Relaxed surfaces of Pr2La2O4Se3 (Amm2)

Miller indices refer to the conventional cell with roughly a = 8.5 Å, b = 4.1 Å, c = 13.2 Å. A slab's termination, or an adsorbate's site, needn't be the most stable one. Unless it was free, the lattice is the bulk crystal's, which may come from another functional.

A (100) slab (4 La, 8 O, 4 Pr and 6 Se atoms), relaxed in r2SCAN with the first 8 atoms held:
22
Lattice="4.0807 0 0 0 13.1728 0 0 0 24.1905" pbc="T T F"
Se 0 0.183 10.853
Se 2.04 6.77 10.853
La 2.04 2.347 12.095
O 0 3.633 12.095
La 0 8.933 12.095
O 2.04 10.22 12.095
Se 0 0.183 13.338
Se 2.04 6.77 13.338
La 2.04 2.164 8.023
O 0 3.306 7.966
Se 0 12.94 8.063
Pr 2.04 11.105 9.862
O 2.04 3.378 9.961
Pr 0 4.578 9.978
O 0 10.006 10.043
O 2.04 3.42 14.148
O 0 9.964 14.229
Pr 2.04 11.164 14.213
Pr 0 4.518 14.329
Se 2.04 6.354 16.127
La 0 8.75 16.167
O 2.04 9.892 16.224

A (100) slab (4 La, 8 O, 4 Pr and 6 Se atoms), relaxed in r2SCAN with the first 13 atoms held:
22
Lattice="4.0807 0 0 0 13.1728 0 0 0 24.1905" pbc="T T F"
O 0 3.306 6.716
La 2.04 2.164 6.773
Se 0 12.94 6.813
Pr 2.04 11.105 8.612
O 2.04 3.378 8.711
Pr 0 4.578 8.728
O 0 10.006 8.793
Se 0 0.183 9.603
Se 2.04 6.77 9.603
La 2.04 2.347 10.845
O 0 3.633 10.845
La 0 8.933 10.845
O 2.04 10.22 10.845
Se 0 0.337 12.285
Se 2.04 6.833 12.467
O 2.04 3.433 12.901
O 0 10.046 12.942
Pr 2.04 11.232 12.93
Pr 0 4.484 13.065
La 0 8.784 14.829
O 2.04 9.902 14.922
Se 2.04 6.333 15.008

A (100) slab with H added as an adsorbate (1 H, 8 La, 16 O, 8 Pr and 12 Se atoms), relaxed in r2SCAN with the first 26 atoms held:
45
Lattice="8.1613 0 0 0 13.1728 0 0 0 24.1905" pbc="T T F"
O 0 3.306 6.716
O 4.081 3.306 6.716
La 2.04 2.164 6.773
La 6.121 2.164 6.773
Se 0 12.94 6.813
Se 4.081 12.94 6.813
Pr 2.04 11.105 8.612
Pr 6.121 11.105 8.612
O 2.04 3.378 8.711
O 6.121 3.378 8.711
Pr 0 4.578 8.728
Pr 4.081 4.578 8.728
O 0 10.006 8.793
O 4.081 10.006 8.793
Se 0 0.183 9.603
Se 4.081 0.183 9.603
Se 2.04 6.77 9.603
Se 6.121 6.77 9.603
La 2.04 2.347 10.845
La 6.121 2.347 10.845
O 0 3.633 10.845
O 4.081 3.633 10.845
La 0 8.933 10.845
La 4.081 8.933 10.845
O 2.04 10.22 10.845
O 6.121 10.22 10.845
Se 2.04 6.744 12.346
Se 6.12 6.815 12.295
Se 0.026 0.473 12.616
Se 4.051 0.478 12.642
O 6.122 3.51 12.916
O 4.083 10.062 12.939
O 8.158 10.064 12.94
Pr 2.041 11.316 12.916
Pr 6.119 11.319 12.92
Pr 4.178 4.577 13.107
Pr 8.064 4.58 13.106
O 2.04 3.341 13.174
H 2.046 2.488 13.636
Se 6.12 6.359 14.939
La 0.003 8.881 14.853
La 4.076 8.882 14.855
O 2.039 9.966 14.923
O 6.12 9.965 14.922
Se 2.04 6.356 14.956

A (100) slab with H added as an adsorbate (1 H, 8 La, 16 O, 8 Pr and 12 Se atoms, net moment 1 μB), relaxed in r2SCAN with the first 26 atoms held:
45
Lattice="8.1613 0 0 0 13.1728 0 0 0 24.1905" pbc="T T F"
O 0 3.306 6.716
O 4.081 3.306 6.716
La 2.04 2.164 6.773
La 6.121 2.164 6.773
Se 0 12.94 6.813
Se 4.081 12.94 6.813
Pr 2.04 11.105 8.612
Pr 6.121 11.105 8.612
O 2.04 3.378 8.711
O 6.121 3.378 8.711
Pr 0 4.578 8.728
Pr 4.081 4.578 8.728
O 0 10.006 8.793
O 4.081 10.006 8.793
Se 0 0.183 9.603
Se 4.081 0.183 9.603
Se 2.04 6.77 9.603
Se 6.121 6.77 9.603
La 2.04 2.347 10.845
La 6.121 2.347 10.845
O 0 3.633 10.845
O 4.081 3.633 10.845
La 0 8.933 10.845
La 4.081 8.933 10.845
O 2.04 10.22 10.845
O 6.121 10.22 10.845
Se 4.084 0.327 12.282
Se 2.039 6.835 12.465
Se 6.123 6.835 12.465
O 2.043 3.442 12.895
O 6.119 3.442 12.894
O 0.001 10.064 12.934
Pr 2.048 11.224 12.944
Pr 6.115 11.224 12.946
Se 0.004 0.494 13.023
O 4.082 10.04 12.955
Pr 0 4.493 13.061
Pr 4.081 4.491 13.061
H 0.029 0.941 14.428
La 0.001 8.773 14.816
La 4.081 8.763 14.829
O 2.041 9.885 14.915
O 6.122 9.885 14.916
Se 2.037 6.328 15.009
Se 6.126 6.327 15.009

A (100) slab (8 La, 16 O, 8 Pr and 12 Se atoms), relaxed in r2SCAN with the first 26 atoms held:
44
Lattice="8.1613 0 0 0 13.1728 0 0 0 24.1905" pbc="T T F"
O 0 3.306 6.716
O 4.081 3.306 6.716
La 2.04 2.164 6.773
La 6.121 2.164 6.773
Se 0 12.94 6.813
Se 4.081 12.94 6.813
Pr 2.04 11.105 8.612
Pr 6.121 11.105 8.612
O 2.04 3.378 8.711
O 6.121 3.378 8.711
Pr 0 4.578 8.728
Pr 4.081 4.578 8.728
O 0 10.006 8.793
O 4.081 10.006 8.793
Se 0 0.183 9.603
Se 4.081 0.183 9.603
Se 2.04 6.77 9.603
Se 6.121 6.77 9.603
La 2.04 2.347 10.845
La 6.121 2.347 10.845
O 0 3.633 10.845
O 4.081 3.633 10.845
La 0 8.933 10.845
La 4.081 8.933 10.845
O 2.04 10.22 10.845
O 6.121 10.22 10.845
Se 0.001 0.332 12.284
Se 4.08 0.332 12.284
Se 6.121 6.821 12.43
Se 2.04 6.829 12.457
O 2.04 3.43 12.903
O 6.121 3.428 12.902
O -0.001 10.04 12.943
O 4.081 10.04 12.943
Pr 2.04 11.226 12.933
Pr 6.121 11.227 12.933
Pr 4.082 4.482 13.069
Pr 8.16 4.482 13.069
La 0 8.777 14.832
La 4.08 8.777 14.832
O 2.04 9.898 14.925
O 6.121 9.897 14.925
Se 2.04 6.327 15.003
Se 6.121 6.33 14.991

A (100) slab (8 La, 16 O, 8 Pr and 12 Se atoms), relaxed in HSE06+D4 with the first 26 atoms held:
44
Lattice="8.1613 0 0 0 13.1728 0 0 0 24.1905" pbc="T T F"
O 0 3.306 6.716
O 4.081 3.306 6.716
La 2.04 2.164 6.773
La 6.121 2.164 6.773
Se 0 12.94 6.813
Se 4.081 12.94 6.813
Pr 2.04 11.105 8.612
Pr 6.121 11.105 8.612
O 2.04 3.378 8.711
O 6.121 3.378 8.711
Pr 0 4.578 8.728
Pr 4.081 4.578 8.728
O 0 10.006 8.793
O 4.081 10.006 8.793
Se 0 0.183 9.603
Se 4.081 0.183 9.603
Se 2.04 6.77 9.603
Se 6.121 6.77 9.603
La 2.04 2.347 10.845
La 6.121 2.347 10.845
O 0 3.633 10.845
O 4.081 3.633 10.845
La 0 8.933 10.845
La 4.081 8.933 10.845
O 2.04 10.22 10.845
O 6.121 10.22 10.845
Se 0 0.323 12.24
Se 4.081 0.323 12.24
Se 2.04 6.834 12.405
Se 6.121 6.834 12.405
O 2.04 3.454 12.873
O 6.121 3.454 12.873
O 0 10.05 12.917
O 4.081 10.05 12.917
Pr 2.04 11.228 12.901
Pr 6.121 11.228 12.901
Pr 0 4.502 13.022
Pr 4.081 4.502 13.022
La 0 8.802 14.793
La 4.081 8.802 14.793
Se 2.04 6.369 14.935
Se 6.121 6.369 14.935
O 2.04 9.906 14.881
O 6.121 9.906 14.881

A (100) slab with H added as an adsorbate (1 H, 8 La, 16 O, 8 Pr and 12 Se atoms, net moment 1 μB), relaxed in HSE06+D4 with the first 26 atoms held:
45
Lattice="8.1613 0 0 0 13.1728 0 0 0 24.1905" pbc="T T F"
O 0 3.306 6.716
O 4.081 3.306 6.716
La 2.04 2.164 6.773
La 6.121 2.164 6.773
Se 0 12.94 6.813
Se 4.081 12.94 6.813
Pr 2.04 11.105 8.612
Pr 6.121 11.105 8.612
O 2.04 3.378 8.711
O 6.121 3.378 8.711
Pr 0 4.578 8.728
Pr 4.081 4.578 8.728
O 0 10.006 8.793
O 4.081 10.006 8.793
Se 0 0.183 9.603
Se 4.081 0.183 9.603
Se 2.04 6.77 9.603
Se 6.121 6.77 9.603
La 2.04 2.347 10.845
La 6.121 2.347 10.845
O 0 3.633 10.845
O 4.081 3.633 10.845
La 0 8.933 10.845
La 4.081 8.933 10.845
O 2.04 10.22 10.845
O 6.121 10.22 10.845
Se 8.159 0.374 12.239
Se 6.108 6.806 12.223
Se 2.054 6.746 12.301
O 6.149 3.521 12.889
O 4.073 10.032 12.917
O 8.145 10.084 12.916
Pr 2.07 11.305 12.893
Pr 6.064 11.311 12.895
Se 4.009 0.502 12.998
O 2.018 3.348 13.142
Pr 4.19 4.557 13.073
Pr 8.067 4.624 13.055
H 2.149 2.517 13.625
La 4.066 8.889 14.838
La 8.152 8.903 14.807
Se 2.037 6.383 14.884
Se 6.116 6.392 14.861
O 2.032 9.96 14.885
O 6.106 9.963 14.884
